Relaxed structures from a DFT study of a stack of amorphous HfO2 on monolayer WS2

They can include metastable forms and reference structures, such as a clean host or a free molecule. Learned potentials proposed many of the starting structures, and made any amorphous part.

A periodic cell (H8Hf46O96S32W16), relaxed in r2SCAN+rVV10:
198
Lattice="12.6808 0 0 0 10.9819 0 0 0 19.6542" pbc="T T T"
S 1.368 1.393 1.529
S 4.515 1.398 1.534
S 7.684 1.393 1.501
S 10.883 1.398 1.526
S 6.099 4.135 1.515
S 9.295 4.12 1.508
S 12.473 4.125 1.517
S 1.374 6.878 1.513
S 4.509 6.897 1.547
S 7.686 6.88 1.493
S 10.881 6.867 1.478
S 2.958 9.642 1.522
S 6.103 9.64 1.536
S 9.291 9.65 1.505
S 12.48 9.637 1.484
S 2.941 4.133 1.554
W 9.282 5.967 3.046
W 10.892 8.705 3.032
W 2.94 0.479 3.104
W 6.11 0.483 3.091
W 9.276 0.487 3.066
W 12.462 0.465 3.08
W 1.359 3.215 3.11
W 4.531 3.223 3.104
W 7.696 3.225 3.064
W 10.879 3.229 3.087
W 2.944 5.968 3.105
W 6.114 5.971 3.077
W 12.463 5.965 3.067
W 1.368 8.71 3.068
W 4.53 8.721 3.102
W 7.696 8.709 3.061
S 7.697 1.403 4.641
S 10.853 1.384 4.639
S 6.13 4.147 4.644
S 9.28 4.15 4.631
S 1.355 6.887 4.649
S 7.71 6.886 4.623
S 10.858 6.881 4.598
S 9.301 9.604 4.581
S 12.461 9.602 4.612
S 1.337 1.374 4.658
S 4.53 1.392 4.669
S 2.953 4.139 4.678
S 12.453 4.155 4.653
S 4.543 6.884 4.659
S 2.936 9.622 4.659
S 6.131 9.628 4.658
H 9.001 10.098 6.703
H 11.217 7.431 7.019
O 2.47 2.036 7.24
H 8.996 3.407 7.174
O 12.037 2.572 7.347
O 11.869 10.652 7.282
H 6.271 5.425 7.436
O 12.105 7.508 7.391
O 9.12 10.784 7.37
Hf 10.699 1.192 7.568
O 1.57 4.76 7.624
O 6.685 6.297 7.56
O 3.618 6.618 7.636
O 5.305 3.871 7.794
O 4.286 9.786 7.834
O 8.92 2.808 7.938
O 1.884 9.771 7.982
Hf 3.077 0.516 8.336
O 5.147 1.087 8.275
Hf 3.573 4.725 8.279
Hf 1.019 2.849 8.355
O 10.991 4.977 8.364
Hf 12.63 9.283 8.428
O 7.542 8.964 8.494
Hf 0.082 5.815 8.585
Hf 6.566 2.587 8.673
Hf 3.235 8.211 8.654
Hf 5.956 10.199 8.865
O 1.277 7.504 9.079
O 7.476 0.672 9.267
O 1.015 1.107 9.313
Hf 7.177 7.028 9.276
O 9.091 6.426 9.44
O 10.679 8.839 9.43
Hf 9.073 10.05 9.426
O 10.445 0.713 9.464
O 2.961 3.192 9.592
O 7.446 4.407 9.574
Hf 9.58 4.394 9.631
O 5.273 8.075 9.592
O 0.578 4.254 9.925
O 3.678 5.554 10.163
O 3.144 0.177 10.339
O 0.422 9.694 10.381
O 5.923 2.538 10.538
O 12.162 6.539 10.463
O 11.1 3.186 10.598
O 3.037 8.284 10.789
O 5.767 10.564 10.798
O 8.416 8.532 10.87
O 8.534 2.653 11.027
Hf 10.187 7.346 10.962
O 6.48 6.223 11.116
Hf 1.144 0.519 11.21
Hf 0.86 7.924 11.199
Hf 10.287 1.565 11.344
Hf 4.596 6.958 11.325
O 8.852 10.924 11.336
Hf 7.078 1.064 11.446
Hf 2.91 3.996 11.45
O 10.229 5.332 11.402
Hf 6.821 4.162 11.573
Hf 12.174 4.67 11.655
Hf 4.014 10.178 11.876
O 1.493 5.443 11.979
O 1.767 2.304 12.107
O 12.021 0.758 12.225
O 11.615 8.258 12.151
O 4.856 4.268 12.288
O 5.223 8.596 12.505
O 2.052 10.241 12.512
Hf 8.24 9.294 12.783
O 9.26 7.391 13.011
O 4.519 0.623 13.071
O 6.834 2.439 13.058
O 8.176 4.681 13.053
O 1.491 7.887 13.059
O 3.74 6.556 13.169
O 7.117 10.877 13.204
O 9.787 1.697 13.323
O 12.287 3.578 13.388
O 9.935 9.829 13.547
O 2.767 4.027 13.694
O 12.175 6.151 13.667
Hf 1.776 6.074 14.011
Hf 11.042 7.939 14.085
Hf 11.161 0.361 14.166
Hf 1.314 2.597 14.16
O 6.008 5.958 14.214
Hf 8.519 3.022 14.304
Hf 8.042 6.288 14.414
Hf 5.018 7.756 14.358
O 7.176 8.32 14.419
Hf 1.595 9.454 14.406
Hf 5.881 0.893 14.47
Hf 4.626 4.472 14.46
O 12.236 9.585 14.582
O 1.702 0.547 14.69
O 3.55 9.105 14.86
O 4.776 2.511 15.152
Hf 11.552 4.782 15.19
O 9.982 6.171 15.155
O 0.929 4.566 15.343
O 12.429 1.766 15.373
O 1.368 7.535 15.403
O 10.17 3.274 15.485
O 7.799 4.532 15.534
O 3.424 5.821 15.499
O 7.509 1.795 15.559
O 5.7 10.301 15.692
O 10.166 0.544 15.84
O 9.901 8.716 15.905
O 2.257 2.602 16.13
O 11.974 6.567 16.416
O 5.237 7.799 16.388
O 7.842 6.932 16.498
O 5.28 4.508 16.625
Hf 7.078 8.896 16.613
Hf 1.272 0.728 16.74
O 1.635 9.677 16.669
Hf 3.89 9.517 16.872
Hf 11.209 2.099 17.063
Hf 4.225 2.472 17.119
Hf 10.156 7.114 17.129
O 11.815 4.101 17.182
O 8.066 10.532 17.196
O 3.335 0.539 17.321
Hf 1.218 3.994 17.313
Hf 0.817 7.737 17.267
O 12.059 0.131 17.435
Hf 7.189 5.075 17.352
Hf 10.245 10.186 17.385
Hf 7.735 1.564 17.528
Hf 3.797 5.997 17.468
O 3.06 7.92 17.829
O 5.791 1.58 17.944
O 1.615 5.933 17.871
O 0.536 2.224 18.036
O 11.587 8.466 17.959
O 3.24 4.008 18.076
O 9.734 1.286 18.223
O 7.819 3.445 18.172
O 5.646 9.435 18.169
O 9.16 5.665 18.255
O 8.932 8.507 18.277
O 5.665 6.105 18.539
H 5.842 10.301 18.557
H 9.536 4.873 18.657
H 5.826 6.923 19.026
H 8.806 8.324 19.213

A periodic cell (H8Hf46O96S32W16), relaxed in HSE06+D3(BJ):
198
Lattice="12.6808 0 0 0 10.9819 0 0 0 19.6542" pbc="T T T"
S 1.302 1.379 1.538
S 4.457 1.383 1.54
S 7.628 1.38 1.522
S 10.818 1.386 1.548
S 6.042 4.121 1.528
S 9.234 4.112 1.53
S 12.405 4.114 1.531
S 1.308 6.865 1.522
S 7.629 6.87 1.514
S 10.816 6.857 1.504
S 2.894 9.628 1.529
S 6.044 9.625 1.546
S 9.225 9.635 1.535
S 12.411 9.626 1.502
S 2.878 4.118 1.554
S 4.451 6.883 1.551
W 10.829 8.694 3.045
W 2.878 0.467 3.095
W 6.048 0.469 3.088
W 9.215 0.474 3.077
W 12.402 0.454 3.083
W 1.298 3.203 3.102
W 4.469 3.209 3.094
W 7.635 3.212 3.07
W 10.817 3.218 3.092
W 2.882 5.954 3.092
W 6.052 5.957 3.076
W 9.22 5.956 3.058
W 12.402 5.953 3.068
W 1.305 8.698 3.064
W 4.467 8.707 3.094
W 7.63 8.696 3.069
S 1.284 1.365 4.641
S 4.466 1.38 4.646
S 7.631 1.389 4.632
S 10.797 1.374 4.63
S 2.89 4.127 4.65
S 6.061 4.132 4.628
S 9.217 4.137 4.624
S 12.397 4.143 4.638
S 1.298 6.874 4.628
S 4.475 6.87 4.637
S 7.642 6.871 4.617
S 10.801 6.869 4.596
S 2.874 9.61 4.637
S 6.06 9.616 4.642
S 9.234 9.591 4.581
S 12.404 9.592 4.602
H 9.029 10.111 6.696
H 11.258 7.436 6.971
O 2.473 2.038 7.239
H 9.004 3.409 7.16
O 11.875 10.661 7.277
O 12.043 2.575 7.35
O 12.127 7.521 7.371
O 9.134 10.787 7.369
H 6.287 5.435 7.463
Hf 10.708 1.199 7.566
O 1.584 4.771 7.634
O 6.715 6.297 7.573
O 3.621 6.625 7.664
O 5.314 3.89 7.819
O 4.29 9.803 7.841
O 8.935 2.818 7.922
O 1.889 9.784 7.974
Hf 3.078 0.527 8.335
O 5.156 1.099 8.276
Hf 3.583 4.737 8.308
Hf 1.029 2.863 8.35
O 10.991 5.012 8.354
Hf 12.636 9.292 8.419
O 7.547 8.985 8.505
Hf 0.088 5.829 8.584
Hf 3.234 8.233 8.649
Hf 6.572 2.599 8.682
Hf 5.961 10.221 8.864
O 1.274 7.527 9.076
O 7.482 0.68 9.27
O 1.041 1.126 9.317
Hf 7.189 7.054 9.279
O 10.69 8.842 9.424
Hf 9.087 10.058 9.425
O 10.45 0.72 9.461
O 9.09 6.431 9.455
O 2.951 3.214 9.605
O 7.476 4.382 9.586
Hf 9.601 4.408 9.624
O 5.283 8.087 9.588
O 0.545 4.261 9.899
O 3.706 5.539 10.196
O 3.156 0.18 10.34
O 0.43 9.714 10.372
O 5.941 2.542 10.548
O 12.19 6.549 10.47
O 11.093 3.195 10.605
O 3.047 8.288 10.77
O 5.778 10.568 10.797
O 8.441 8.539 10.874
Hf 10.208 7.351 10.957
O 8.541 2.643 11.052
O 6.48 6.218 11.098
Hf 1.164 0.529 11.208
Hf 0.869 7.952 11.194
Hf 10.295 1.569 11.345
Hf 4.608 6.98 11.313
O 8.865 10.926 11.334
O 10.254 5.344 11.393
Hf 7.092 1.066 11.45
Hf 2.959 3.985 11.482
Hf 6.846 4.158 11.582
Hf 12.194 4.672 11.65
Hf 4.032 10.197 11.88
O 1.515 5.4 11.986
O 1.8 2.299 12.119
O 11.633 8.263 12.144
O 12.038 0.771 12.217
O 4.895 4.237 12.319
O 5.212 8.6 12.51
O 2.067 10.237 12.503
Hf 8.269 9.3 12.785
O 9.281 7.401 13.014
O 1.523 7.877 13.045
O 4.551 0.638 13.064
O 6.865 2.432 13.069
O 8.193 4.685 13.064
O 3.77 6.537 13.158
O 7.133 10.872 13.198
O 9.813 1.7 13.325
O 12.315 3.587 13.386
O 9.96 9.834 13.546
O 2.797 4.024 13.707
O 12.2 6.158 13.676
Hf 1.797 6.07 14.003
Hf 11.063 7.95 14.075
Hf 11.19 0.367 14.157
Hf 1.335 2.6 14.161
O 6.036 5.963 14.222
Hf 8.549 3.028 14.308
Hf 8.069 6.295 14.426
Hf 5.03 7.747 14.353
O 7.192 8.321 14.413
Hf 1.616 9.448 14.399
Hf 5.91 0.905 14.465
Hf 4.652 4.478 14.468
O 12.263 9.592 14.553
O 1.716 0.54 14.688
O 3.57 9.101 14.856
O 4.805 2.513 15.164
Hf 11.581 4.79 15.194
O 10.015 6.19 15.158
O 0.956 4.56 15.34
O 12.454 1.765 15.366
O 1.366 7.535 15.39
O 10.201 3.284 15.476
O 7.833 4.546 15.541
O 3.451 5.838 15.492
O 7.537 1.8 15.561
O 5.719 10.31 15.686
O 10.2 0.545 15.833
O 9.971 8.714 15.903
O 2.278 2.592 16.127
O 5.251 7.814 16.383
O 12.005 6.528 16.458
O 7.862 6.954 16.507
O 5.302 4.521 16.622
Hf 7.073 8.912 16.603
Hf 1.299 0.723 16.733
O 1.662 9.672 16.658
Hf 3.902 9.509 16.866
Hf 11.239 2.091 17.054
Hf 4.248 2.458 17.122
Hf 10.198 7.122 17.138
O 11.847 4.078 17.176
O 8.092 10.523 17.189
O 3.353 0.535 17.321
Hf 1.242 3.983 17.309
Hf 0.849 7.723 17.264
O 12.085 0.134 17.432
Hf 7.216 5.083 17.355
Hf 10.279 10.187 17.372
Hf 7.761 1.562 17.527
Hf 3.817 5.986 17.466
O 3.075 7.913 17.822
O 5.816 1.574 17.944
O 1.654 5.918 17.871
O 0.569 2.214 18.029
O 11.645 8.461 17.954
O 3.265 3.996 18.066
O 9.757 1.283 18.209
O 7.832 3.444 18.162
O 5.656 9.46 18.161
O 9.184 5.666 18.251
O 9.019 8.525 18.294
O 5.679 6.091 18.545
H 5.838 10.336 18.52
H 9.554 4.878 18.653
H 5.839 6.871 19.08
H 8.923 8.398 19.239
